Relaxed structures from a DFT study of MeNH2 adsorbed on bare C54-TiSi2(001)

They can include metastable forms and reference structures, such as a clean host or a free molecule. Learned potentials proposed many of the starting structures, and made any amorphous part.

A slab (CH5NSi64Ti32), relaxed in r2SCAN+rVV10 with the first 48 atoms held:
103
Lattice="12.5473 0 0 -1.763 12.492 0 0 0 23" pbc="T T F"
Si 4.962 0.254 5
Ti 2.242 0.781 5
Si 12.07 1.307 5
Si 9.447 1.816 5
Ti 6.727 2.342 5
Si 4.008 2.869 5
Si 1.384 3.377 5
Ti 11.212 3.904 5
Si 8.493 4.43 5
Si 5.869 4.939 5
Ti 3.15 5.465 5
Si 0.43 5.992 5
Si 10.354 6.5 5
Ti 7.635 7.027 5
Si 4.915 7.553 5
Si 2.292 8.062 5
Ti -0.428 8.588 5
Si 9.4 9.115 5
Si 6.776 9.623 5
Ti 4.057 10.15 5
Si 1.337 10.676 5
Si -1.286 11.184 5
Ti 8.542 11.711 5
Si 5.822 12.238 5
Ti 0 0 7.127
Si 9.828 0.527 7.127
Si 7.204 1.035 7.127
Ti 4.485 1.562 7.127
Si 1.765 2.088 7.127
Si 11.689 2.596 7.127
Ti 8.97 3.123 7.127
Si 6.25 3.65 7.127
Si 3.627 4.158 7.127
Ti 0.907 4.684 7.127
Si 10.735 5.211 7.127
Si 8.112 5.719 7.127
Ti 5.392 6.246 7.127
Si 2.673 6.773 7.127
Si 0.049 7.281 7.127
Ti 9.877 7.808 7.127
Si 7.157 8.334 7.127
Si 4.534 8.842 7.127
Ti 1.815 9.369 7.127
Si -0.905 9.896 7.127
Si 9.019 10.404 7.127
Ti 6.299 10.931 7.127
Si 3.58 11.457 7.127
Si 0.956 11.965 7.127
Ti 6.278 0.001 9.247
Ti 2.698 3.122 9.247
Ti -0.877 6.245 9.248
Ti 8.085 9.367 9.247
Si 3.533 0.58 9.29
Si 0.906 1.084 9.282
Ti 10.755 1.561 9.346
Si 8.065 2.054 9.261
Si 5.431 2.543 9.286
Si -0.028 3.684 9.327
Si 9.886 4.191 9.256
Ti 7.181 4.685 9.348
Si 4.483 5.184 9.259
Si 1.853 5.666 9.293
Si 8.934 6.826 9.29
Si 6.299 7.319 9.26
Ti 3.603 7.809 9.347
Si 0.905 8.303 9.265
Si 10.822 8.788 9.285
Si 5.352 9.949 9.29
Si 2.723 10.441 9.262
Ti 0.026 10.931 9.342
Si 9.886 11.417 9.254
Si 7.243 11.913 9.289
Si 11.244 0.008 11.372
Ti 8.59 0.729 11.381
Si 3.196 1.943 11.447
Si 10.223 3.082 11.371
Si 7.71 3.162 11.399
Ti 5.057 3.875 11.38
Ti 9.335 5.51 11.388
Si 6.658 6.217 11.394
Si 4.144 6.294 11.395
Ti 1.442 6.981 11.391
Ti 5.758 8.643 11.388
Si 3.07 9.332 11.395
Si 0.557 9.425 11.399
Ti 10.412 10.093 11.387
Ti 2.172 11.759 11.393
Si -0.535 12.408 11.39
Si 5.844 1.179 11.469
Ti 0.394 2.382 11.512
Si 2.312 4.329 11.454
Si -0.485 5.1 11.484
Si 11.234 7.455 11.452
Si 8.504 8.18 11.466
Si 7.679 10.535 11.478
Si 4.904 11.314 11.473
N 0.363 2.456 13.754
H 1.278 2.094 14.012
H 0.396 3.454 13.954
H 10.895 2.229 14.293
H 11.852 0.748 14.361
C 11.863 1.816 14.575
H 12.027 1.972 15.643

A slab (CH5NSi64Ti32), relaxed in r2SCAN+rVV10 with the first 48 atoms held:
103
Lattice="12.5473 0 0 -1.763 12.492 0 0 0 23" pbc="T T F"
Si 4.962 0.254 5
Ti 2.242 0.781 5
Si 12.07 1.307 5
Si 9.447 1.816 5
Ti 6.727 2.342 5
Si 4.008 2.869 5
Si 1.384 3.377 5
Ti 11.212 3.904 5
Si 8.493 4.43 5
Si 5.869 4.939 5
Ti 3.15 5.465 5
Si 0.43 5.992 5
Si 10.354 6.5 5
Ti 7.635 7.027 5
Si 4.915 7.553 5
Si 2.292 8.062 5
Ti -0.428 8.588 5
Si 9.4 9.115 5
Si 6.776 9.623 5
Ti 4.057 10.15 5
Si 1.337 10.676 5
Si -1.286 11.184 5
Ti 8.542 11.711 5
Si 5.822 12.238 5
Ti 0 0 7.127
Si 9.828 0.527 7.127
Si 7.204 1.035 7.127
Ti 4.485 1.562 7.127
Si 1.765 2.088 7.127
Si 11.689 2.596 7.127
Ti 8.97 3.123 7.127
Si 6.25 3.65 7.127
Si 3.627 4.158 7.127
Ti 0.907 4.684 7.127
Si 10.735 5.211 7.127
Si 8.112 5.719 7.127
Ti 5.392 6.246 7.127
Si 2.673 6.773 7.127
Si 0.049 7.281 7.127
Ti 9.877 7.808 7.127
Si 7.157 8.334 7.127
Si 4.534 8.842 7.127
Ti 1.815 9.369 7.127
Si -0.905 9.896 7.127
Si 9.019 10.404 7.127
Ti 6.299 10.931 7.127
Si 3.58 11.457 7.127
Si 0.956 11.965 7.127
Ti 6.277 0.001 9.248
Ti 2.7 3.123 9.246
Ti -0.878 6.245 9.248
Ti 8.086 9.367 9.246
Si 3.533 0.579 9.288
Si 0.904 1.089 9.279
Ti 10.754 1.562 9.345
Si 8.065 2.053 9.259
Si 5.43 2.542 9.287
Si -0.029 3.683 9.328
Si 9.891 4.19 9.257
Ti 7.181 4.686 9.348
Si 4.483 5.184 9.258
Si 1.853 5.666 9.295
Si 8.934 6.824 9.29
Si 6.299 7.318 9.261
Ti 3.603 7.809 9.348
Si 0.904 8.304 9.265
Si 10.822 8.789 9.286
Si 5.352 9.948 9.289
Si 2.723 10.44 9.262
Ti 0.025 10.932 9.34
Si 9.883 11.423 9.261
Si 7.245 11.912 9.289
Si 11.245 0.019 11.389
Ti 8.592 0.73 11.384
Si 3.182 1.937 11.442
Si 10.208 3.072 11.373
Si 7.697 3.158 11.395
Ti 5.051 3.872 11.379
Ti 9.336 5.508 11.388
Si 6.657 6.215 11.395
Si 4.14 6.292 11.394
Ti 1.442 6.982 11.391
Ti 5.758 8.641 11.388
Si 3.07 9.331 11.395
Si 0.557 9.426 11.399
Ti 10.412 10.097 11.389
Ti 2.174 11.758 11.392
Si -0.529 12.414 11.38
Si 5.844 1.177 11.472
Ti 0.404 2.387 11.517
Si 2.307 4.323 11.462
Si -0.483 5.098 11.479
Si 11.232 7.455 11.452
Si 8.504 8.181 11.467
Si 7.675 10.538 11.473
Si 4.909 11.312 11.472
N 0.166 2.45 13.746
H 11.779 2.093 13.932
H 0.127 3.448 13.948
H 1.151 0.727 14.427
H 2.126 2.198 14.449
C 1.134 1.794 14.647
H 0.879 1.944 15.699

A slab (CH5NSi64Ti32), relaxed in r2SCAN+rVV10 with the first 48 atoms held:
103
Lattice="12.5473 0 0 -1.763 12.492 0 0 0 23" pbc="T T F"
Si 4.962 0.254 5
Ti 2.242 0.781 5
Si 12.07 1.307 5
Si 9.447 1.816 5
Ti 6.727 2.342 5
Si 4.008 2.869 5
Si 1.384 3.377 5
Ti 11.212 3.904 5
Si 8.493 4.43 5
Si 5.869 4.939 5
Ti 3.15 5.465 5
Si 0.43 5.992 5
Si 10.354 6.5 5
Ti 7.635 7.027 5
Si 4.915 7.553 5
Si 2.292 8.062 5
Ti -0.428 8.588 5
Si 9.4 9.115 5
Si 6.776 9.623 5
Ti 4.057 10.15 5
Si 1.337 10.676 5
Si -1.286 11.184 5
Ti 8.542 11.711 5
Si 5.822 12.238 5
Ti 0 0 7.127
Si 9.828 0.527 7.127
Si 7.204 1.035 7.127
Ti 4.485 1.562 7.127
Si 1.765 2.088 7.127
Si 11.689 2.596 7.127
Ti 8.97 3.123 7.127
Si 6.25 3.65 7.127
Si 3.627 4.158 7.127
Ti 0.907 4.684 7.127
Si 10.735 5.211 7.127
Si 8.112 5.719 7.127
Ti 5.392 6.246 7.127
Si 2.673 6.773 7.127
Si 0.049 7.281 7.127
Ti 9.877 7.808 7.127
Si 7.157 8.334 7.127
Si 4.534 8.842 7.127
Ti 1.815 9.369 7.127
Si -0.905 9.896 7.127
Si 9.019 10.404 7.127
Ti 6.299 10.931 7.127
Si 3.58 11.457 7.127
Si 0.956 11.965 7.127
Ti 6.271 0.002 9.248
Ti 2.692 3.122 9.246
Ti 11.664 6.246 9.248
Ti 8.09 9.37 9.247
Si 3.541 0.579 9.293
Si 0.908 1.063 9.259
Ti 10.758 1.56 9.346
Si 8.047 2.056 9.256
Si 5.422 2.563 9.327
Si -0.037 3.703 9.289
Si 9.875 4.194 9.259
Ti 7.186 4.684 9.345
Si 4.489 5.156 9.278
Si 1.859 5.665 9.292
Si 8.931 6.826 9.289
Si 6.295 7.314 9.262
Ti 3.604 7.808 9.337
Si 0.906 8.298 9.262
Si 10.824 8.789 9.29
Si 5.354 9.948 9.287
Si 2.724 10.436 9.266
Ti 0.026 10.929 9.347
Si 9.877 11.42 9.261
Si 7.242 11.914 9.291
Si 11.282 0.032 11.394
Ti 8.604 0.739 11.389
Ti 0.345 2.375 11.382
Si 10.253 3.092 11.395
Si 7.745 3.177 11.37
Ti 9.343 5.516 11.384
Si 6.678 6.217 11.392
Si 4.15 6.324 11.375
Ti 1.452 6.98 11.392
Ti 5.764 8.641 11.39
Si 3.075 9.313 11.399
Si 0.562 9.409 11.394
Ti 10.419 10.097 11.388
Ti 2.187 11.758 11.391
Si -0.514 12.444 11.394
Si 5.875 1.161 11.476
Si 3.082 1.917 11.456
Ti 4.992 3.861 11.518
Si 2.227 4.302 11.453
Si -0.456 5.072 11.473
Si 11.262 7.428 11.47
Si 8.501 8.194 11.47
Si 7.673 10.554 11.469
Si 4.944 11.289 11.454
N 5.215 3.766 13.751
H 6.215 3.786 13.931
H 4.913 2.818 13.965
H 3.461 4.694 14.432
H 4.894 5.726 14.425
C 4.529 4.723 14.643
H 4.701 4.491 15.696

A slab (CH5NSi64Ti32), relaxed in r2SCAN+rVV10 with the first 48 atoms held:
103
Lattice="12.5473 0 0 -1.763 12.492 0 0 0 23" pbc="T T F"
Si 4.962 0.254 5
Ti 2.242 0.781 5
Si 12.07 1.307 5
Si 9.447 1.816 5
Ti 6.727 2.342 5
Si 4.008 2.869 5
Si 1.384 3.377 5
Ti 11.212 3.904 5
Si 8.493 4.43 5
Si 5.869 4.939 5
Ti 3.15 5.465 5
Si 0.43 5.992 5
Si 10.354 6.5 5
Ti 7.635 7.027 5
Si 4.915 7.553 5
Si 2.292 8.062 5
Ti -0.428 8.588 5
Si 9.4 9.115 5
Si 6.776 9.623 5
Ti 4.057 10.15 5
Si 1.337 10.676 5
Si -1.286 11.184 5
Ti 8.542 11.711 5
Si 5.822 12.238 5
Ti 0 0 7.127
Si 9.828 0.527 7.127
Si 7.204 1.035 7.127
Ti 4.485 1.562 7.127
Si 1.765 2.088 7.127
Si 11.689 2.596 7.127
Ti 8.97 3.123 7.127
Si 6.25 3.65 7.127
Si 3.627 4.158 7.127
Ti 0.907 4.684 7.127
Si 10.735 5.211 7.127
Si 8.112 5.719 7.127
Ti 5.392 6.246 7.127
Si 2.673 6.773 7.127
Si 0.049 7.281 7.127
Ti 9.877 7.808 7.127
Si 7.157 8.334 7.127
Si 4.534 8.842 7.127
Ti 1.815 9.369 7.127
Si -0.905 9.896 7.127
Si 9.019 10.404 7.127
Ti 6.299 10.931 7.127
Si 3.58 11.457 7.127
Si 0.956 11.965 7.127
Ti 6.276 0.001 9.247
Ti 2.7 3.123 9.247
Ti -0.878 6.244 9.245
Ti 8.085 9.367 9.246
Si 3.532 0.579 9.29
Si 0.904 1.089 9.284
Ti 10.754 1.561 9.344
Si 8.065 2.053 9.259
Si 5.432 2.543 9.287
Si -0.029 3.682 9.321
Si 9.891 4.187 9.261
Ti 7.182 4.686 9.348
Si 4.483 5.184 9.259
Si 1.852 5.665 9.293
Si 8.935 6.824 9.29
Si 6.299 7.318 9.26
Ti 3.602 7.809 9.348
Si 0.903 8.305 9.264
Si 10.822 8.788 9.29
Si 5.351 9.948 9.289
Si 2.723 10.442 9.262
Ti 0.024 10.931 9.337
Si 9.883 11.42 9.258
Si 7.244 11.912 9.289
Si 11.238 0.013 11.38
Ti 8.594 0.732 11.385
Si 3.188 1.946 11.449
Si 10.221 3.072 11.386
Si 7.707 3.161 11.394
Ti 5.054 3.873 11.379
Ti 9.341 5.511 11.388
Si 6.66 6.216 11.395
Si 4.142 6.291 11.395
Ti 1.444 6.985 11.388
Ti 5.754 8.64 11.387
Si 3.065 9.331 11.395
Si 0.55 9.428 11.397
Ti 10.408 10.094 11.391
Ti 2.174 11.76 11.394
Si -0.532 12.402 11.383
Si 5.846 1.177 11.471
Ti 0.402 2.392 11.518
Si 2.304 4.328 11.457
Si -0.468 5.078 11.463
Si 11.246 7.44 11.46
Si 8.5 8.18 11.467
Si 7.668 10.536 11.473
Si 4.911 11.311 11.471
N 0.306 2.233 13.755
H 12.119 1.554 13.944
H 1.181 1.763 13.974
H 11.747 3.9 14.393
H 0.95 4.105 14.443
C 0.139 3.406 14.637
H 0.14 3.124 15.692

A slab (CH5NSi64Ti32), relaxed in rev-vdW-DF2 with the first 48 atoms held:
103
Lattice="12.6175 0 0 -1.7729 12.5619 0 0 0 23.1288" pbc="T T F"
Si 4.99 0.255 5.028
Ti 2.255 0.785 5.028
Si 12.138 1.314 5.028
Si 9.5 1.826 5.028
Ti 6.765 2.355 5.028
Si 4.03 2.885 5.028
Si 1.392 3.396 5.028
Ti 11.275 3.926 5.028
Si 8.541 4.455 5.028
Si 5.902 4.967 5.028
Ti 3.168 5.496 5.028
Si 0.432 6.026 5.028
Si 10.412 6.536 5.028
Ti 7.678 7.066 5.028
Si 4.942 7.595 5.028
Si 2.305 8.107 5.028
Ti -0.43 8.636 5.028
Si 9.453 9.166 5.028
Si 6.814 9.677 5.028
Ti 4.08 10.207 5.028
Si 1.344 10.736 5.028
Si -1.293 11.247 5.028
Ti 8.59 11.777 5.028
Si 5.855 12.306 5.028
Ti 0 0 7.167
Si 9.883 0.53 7.167
Si 7.244 1.041 7.167
Ti 4.51 1.571 7.167
Si 1.775 2.1 7.167
Si 11.755 2.611 7.167
Ti 9.02 3.141 7.167
Si 6.285 3.67 7.167
Si 3.647 4.181 7.167
Ti 0.912 4.71 7.167
Si 10.795 5.24 7.167
Si 8.157 5.751 7.167
Ti 5.422 6.281 7.167
Si 2.688 6.811 7.167
Si 0.049 7.322 7.167
Ti 9.932 7.852 7.167
Si 7.197 8.381 7.167
Si 4.559 8.892 7.167
Ti 1.825 9.421 7.167
Si -0.91 9.951 7.167
Si 9.069 10.462 7.167
Ti 6.334 10.992 7.167
Si 3.6 11.521 7.167
Si 0.961 12.032 7.167
Ti 6.313 0 9.299
Si 3.559 0.578 9.339
Si 0.907 1.085 9.336
Si 8.113 2.073 9.313
Si 5.455 2.559 9.335
Ti 2.714 3.138 9.301
Si 9.936 4.21 9.309
Si 4.512 5.219 9.311
Si 1.854 5.703 9.341
Ti -0.884 6.281 9.3
Si 8.99 6.86 9.338
Si 6.33 7.354 9.313
Si 0.913 8.357 9.318
Si 10.876 8.842 9.334
Ti 8.131 9.42 9.299
Si 5.389 10 9.339
Si 2.735 10.493 9.315
Si 9.944 11.489 9.307
Si 7.277 11.982 9.338
Ti 10.816 1.571 9.389
Si -0.022 3.703 9.378
Ti 7.22 4.712 9.393
Ti 3.623 7.853 9.392
Ti 0.025 10.993 9.386
Si 11.306 0.032 11.438
Ti 8.633 0.743 11.434
Si 10.288 3.081 11.439
Ti 5.07 3.899 11.432
Ti 9.396 5.536 11.442
Ti 1.441 7.029 11.445
Ti 5.797 8.682 11.443
Ti 10.462 10.159 11.44
Ti 2.198 11.817 11.448
Si 5.871 1.194 11.532
Si 3.222 1.934 11.509
Si 7.747 3.202 11.463
Si 2.294 4.372 11.507
Si 6.703 6.231 11.46
Si 4.158 6.346 11.461
Si 11.283 7.508 11.516
Si 8.566 8.217 11.529
Si 3.094 9.361 11.461
Si 0.551 9.5 11.465
Si 7.699 10.609 11.537
Si 4.956 11.368 11.534
Si -0.521 12.464 11.457
Ti 0.4 2.389 11.563
Si -0.478 5.13 11.55
N 0.39 2.485 13.812
H 0.41 3.495 14.001
H 1.321 2.137 14.067
H 11.973 0.755 14.441
H 10.988 2.235 14.37
C 11.972 1.834 14.648
H 12.142 2 15.723

A slab (CH5NSi64Ti32), relaxed in vdW-DF2 with the first 48 atoms held:
103
Lattice="12.8861 0 0 -1.8106 12.8293 0 0 0 23.621" pbc="T T F"
Si 5.096 0.261 5.135
Ti 2.303 0.802 5.135
Si 12.396 1.342 5.135
Si 9.702 1.865 5.135
Ti 6.909 2.405 5.135
Si 4.116 2.946 5.135
Si 1.421 3.468 5.135
Ti 11.515 4.009 5.135
Si 8.722 4.55 5.135
Si 6.028 5.072 5.135
Ti 3.235 5.613 5.135
Si 0.442 6.154 5.135
Si 10.634 6.676 5.135
Ti 7.841 7.217 5.135
Si 5.048 7.757 5.135
Si 2.354 8.28 5.135
Ti -0.44 8.82 5.135
Si 9.654 9.361 5.135
Si 6.959 9.883 5.135
Ti 4.166 10.424 5.135
Si 1.373 10.964 5.135
Si -1.321 11.486 5.135
Ti 8.773 12.027 5.135
Si 5.979 12.568 5.135
Ti 0 0 7.319
Si 10.093 0.541 7.319
Si 7.399 1.063 7.319
Ti 4.606 1.604 7.319
Si 1.813 2.144 7.319
Si 12.005 2.666 7.319
Ti 9.212 3.207 7.319
Si 6.419 3.749 7.319
Si 3.725 4.27 7.319
Ti 0.931 4.811 7.319
Si 11.025 5.352 7.319
Si 8.331 5.873 7.319
Ti 5.538 6.415 7.319
Si 2.745 6.956 7.319
Si 0.05 7.478 7.319
Ti 10.144 8.019 7.319
Si 7.35 8.559 7.319
Si 4.656 9.081 7.319
Ti 1.864 9.622 7.319
Si -0.929 10.163 7.319
Si 9.262 10.685 7.319
Ti 6.469 11.226 7.319
Si 3.677 11.766 7.319
Si 0.982 12.288 7.319
Ti 2.784 3.219 9.448
Si 10.048 4.352 9.425
Si 3.591 0.642 9.482
Ti 10.996 1.63 9.533
Si 8.234 2.198 9.524
Si 5.621 2.63 9.508
Si 0.118 3.657 9.478
Si 4.585 5.399 9.474
Si 9.16 7.055 9.484
Si 6.485 7.432 9.503
Si 11.178 9.016 9.519
Si 5.618 10.164 9.504
Si 2.684 10.77 9.452
Si 10.23 11.733 9.46
Si 7.256 12.344 9.473
Si 0.879 1.025 9.567
Ti 7.391 4.803 9.579
Si 1.851 5.786 9.598
Ti -0.891 6.366 9.611
Ti 3.667 8.038 9.553
Si 0.907 8.574 9.576
Ti 8.29 9.658 9.568
Ti 0.046 11.197 9.57
Ti 4.589 12.804 9.61
Si 11.412 3.756 11.345
Si 4.043 10.314 11.425
Si 8.874 12.336 11.389
Ti 5.116 4.05 11.539
Ti 8.471 0.738 11.634
Ti 9.621 5.725 11.598
Si 4.151 6.527 11.642
Ti 6.082 8.785 11.607
Ti 10.607 10.387 11.618
Ti 2.136 12.197 11.609
Si 3.305 2.059 11.714
Si 6.694 6.248 11.689
Ti 1.329 7.084 11.698
Si 8.935 8.224 11.707
Si -0.741 12.563 11.689
Si 5.735 1.552 11.783
Ti 0.674 2.366 11.775
Si 8.786 3.277 11.756
Si 2.431 4.436 11.785
Si 11.456 7.951 11.774
Si 1.369 9.711 11.754
Si 8.069 10.285 12.502
Si -0.793 5.827 12.558
Si 4.6 12.338 12.697
N 0.355 2.389 14.041
H 11.129 2.314 14.232
H 0.42 3.373 14.31
H 11.941 0.743 14.35
H 1.174 1.933 14.444
C 11.994 1.792 14.637
H 11.992 1.874 15.726

A slab (CH5NSi64Ti32), relaxed in optB88-vdW with the first 48 atoms held:
103
Lattice="12.6778 0 0 -1.7814 12.6219 0 0 0 23.2392" pbc="T T F"
Si 5.014 0.257 5.052
Ti 2.265 0.789 5.052
Si 12.195 1.321 5.052
Si 9.545 1.835 5.052
Ti 6.797 2.366 5.052
Si 4.05 2.899 5.052
Si 1.398 3.412 5.052
Ti 11.329 3.945 5.052
Si 8.581 4.476 5.052
Si 5.93 4.99 5.052
Ti 3.183 5.522 5.052
Si 0.434 6.054 5.052
Si 10.462 6.568 5.052
Ti 7.714 7.1 5.052
Si 4.966 7.632 5.052
Si 2.316 8.146 5.052
Ti -0.433 8.677 5.052
Si 9.498 9.21 5.052
Si 6.847 9.723 5.052
Ti 4.099 10.256 5.052
Si 1.351 10.787 5.052
Si -1.299 11.3 5.052
Ti 8.631 11.833 5.052
Si 5.883 12.365 5.052
Ti 0 0 7.201
Si 9.93 0.532 7.201
Si 7.279 1.046 7.201
Ti 4.532 1.578 7.201
Si 1.783 2.11 7.201
Si 11.811 2.623 7.201
Ti 9.063 3.156 7.201
Si 6.315 3.688 7.201
Si 3.665 4.201 7.201
Ti 0.916 4.733 7.201
Si 10.847 5.265 7.201
Si 8.196 5.779 7.201
Ti 5.448 6.311 7.201
Si 2.701 6.843 7.201
Si 0.049 7.357 7.201
Ti 9.98 7.889 7.201
Si 7.231 8.421 7.201
Si 4.581 8.934 7.201
Ti 1.834 9.466 7.201
Si -0.914 9.999 7.201
Si 9.113 10.512 7.201
Ti 6.364 11.045 7.201
Si 3.617 11.576 7.201
Si 0.966 12.089 7.201
Ti 6.328 0.004 9.338
Si 8.133 2.133 9.336
Ti 2.723 3.15 9.335
Si 10.025 4.173 9.335
Si 4.554 5.222 9.348
Ti -0.864 6.295 9.319
Si 9.042 6.866 9.342
Si 2.749 10.528 9.333
Si 10.086 11.515 9.336
Si 7.185 12.135 9.326
Si 3.554 0.59 9.357
Si 0.898 1.092 9.41
Ti 10.881 1.565 9.404
Si 5.466 2.561 9.35
Si 0 3.702 9.416
Ti 7.256 4.747 9.407
Si 1.882 5.723 9.377
Si 6.383 7.379 9.375
Ti 3.66 7.872 9.438
Si 0.936 8.395 9.355
Si 10.943 8.851 9.377
Si 5.435 10.067 9.438
Ti 0.027 11.037 9.44
Ti 8.175 9.481 9.473
Si 8.7 12.005 11.233
Ti 5.127 3.851 11.441
Ti 9.537 5.488 11.434
Ti 2.095 11.834 11.425
Ti 8.415 0.834 11.467
Si 3.225 1.863 11.521
Si 10.381 2.997 11.456
Si 7.869 3.351 11.48
Si 6.746 6.224 11.527
Si 4.169 6.275 11.52
Ti 1.477 7.058 11.467
Ti 5.777 8.68 11.499
Si 0.613 9.519 11.508
Si 3.143 9.462 11.491
Ti 10.53 10.156 11.505
Si -0.818 12.49 11.5
Si 5.684 1.113 11.585
Ti 0.538 2.477 11.637
Si 2.351 4.399 11.568
Si -0.438 5.13 11.558
Si 11.439 7.52 11.567
Si 8.909 7.955 11.554
Si 4.866 11.446 11.682
Si 7.918 9.955 12.253
N 0.368 2.424 13.872
H 11.941 0.651 14.173
H 1.271 2.039 14.16
H 0.367 3.403 14.175
H 10.991 2.149 14.27
C 11.944 1.682 14.541
H 12.053 1.685 15.633

A slab (CH5NSi64Ti32), relaxed in RPBE with the first 48 atoms held:
103
Lattice="12.7079 0 0 -1.7856 12.6519 0 0 0 23.2944" pbc="T T F"
Si 5.026 0.257 5.064
Ti 2.271 0.791 5.064
Si 12.225 1.324 5.064
Si 9.568 1.839 5.064
Ti 6.813 2.372 5.064
Si 4.059 2.906 5.064
Si 1.402 3.42 5.064
Ti 11.355 3.954 5.064
Si 8.602 4.487 5.064
Si 5.944 5.002 5.064
Ti 3.19 5.535 5.064
Si 0.435 6.069 5.064
Si 10.486 6.583 5.064
Ti 7.733 7.117 5.064
Si 4.978 7.65 5.064
Si 2.321 8.165 5.064
Ti -0.433 8.698 5.064
Si 9.52 9.232 5.064
Si 6.863 9.746 5.064
Ti 4.109 10.28 5.064
Si 1.354 10.813 5.064
Si -1.302 11.327 5.064
Ti 8.651 11.861 5.064
Si 5.896 12.395 5.064
Ti 0 0 7.218
Si 9.954 0.534 7.218
Si 7.296 1.048 7.218
Ti 4.542 1.582 7.218
Si 1.788 2.115 7.218
Si 11.839 2.629 7.218
Ti 9.085 3.163 7.218
Si 6.33 3.697 7.218
Si 3.673 4.211 7.218
Ti 0.919 4.744 7.218
Si 10.872 5.278 7.218
Si 8.216 5.792 7.218
Ti 5.461 6.326 7.218
Si 2.707 6.86 7.218
Si 0.05 7.374 7.218
Ti 10.003 7.908 7.218
Si 7.249 8.441 7.218
Si 4.592 8.955 7.218
Ti 1.838 9.489 7.218
Si -0.917 10.023 7.218
Si 9.134 10.537 7.218
Ti 6.38 11.071 7.218
Si 3.626 11.604 7.218
Si 0.968 12.118 7.218
Ti 6.358 -0.001 9.361
Si 3.579 0.582 9.407
Si 0.914 1.099 9.406
Si 8.169 2.085 9.378
Si 5.5 2.575 9.405
Ti 2.736 3.161 9.365
Si 10.014 4.238 9.375
Si 4.542 5.254 9.377
Si 1.873 5.744 9.409
Ti -0.89 6.326 9.362
Si 9.051 6.91 9.409
Si 6.379 7.408 9.379
Si 0.916 8.417 9.383
Si 10.958 8.904 9.405
Ti 8.19 9.488 9.361
Si 5.423 10.073 9.409
Si 2.759 10.569 9.379
Si 10.01 11.571 9.374
Si 7.335 12.066 9.409
Ti 10.892 1.582 9.454
Si -0.027 3.728 9.456
Ti 7.273 4.745 9.459
Ti 3.65 7.908 9.459
Ti 0.024 11.073 9.452
Si 11.385 0.028 11.517
Ti 8.692 0.748 11.521
Si 10.361 3.104 11.517
Si 7.805 3.216 11.534
Ti 5.105 3.925 11.516
Ti 9.47 5.574 11.526
Si 6.753 6.285 11.534
Si 4.191 6.381 11.536
Ti 1.448 7.08 11.527
Ti 5.844 8.745 11.528
Si 3.115 9.437 11.533
Si 0.556 9.56 11.537
Ti 10.532 10.232 11.524
Ti 2.22 11.901 11.531
Si -0.525 12.564 11.528
Si 5.912 1.203 11.607
Si 3.258 1.938 11.58
Si 2.303 4.413 11.576
Si -0.476 5.163 11.622
Si 11.362 7.562 11.591
Si 8.632 8.274 11.603
Si 7.751 10.69 11.608
Si 4.998 11.446 11.607
Ti 0.408 2.41 11.675
N 0.456 2.544 13.986
H 0.437 3.555 14.149
H 1.413 2.253 14.205
H 12.25 0.788 14.742
H 11.191 2.214 14.683
C 12.207 1.87 14.909
H -0.275 2.083 15.966

The free adsorbate (CH5N), relaxed in optB88-vdW:
7
CH5N
C -0.541 -0.099 0.171
N 0.9 -0.13 -0.103
H -1.082 0.762 -0.257
H -0.999 -1.014 -0.219
H -0.699 -0.092 1.255
H 1.349 0.71 0.259
H 1.072 -0.136 -1.107
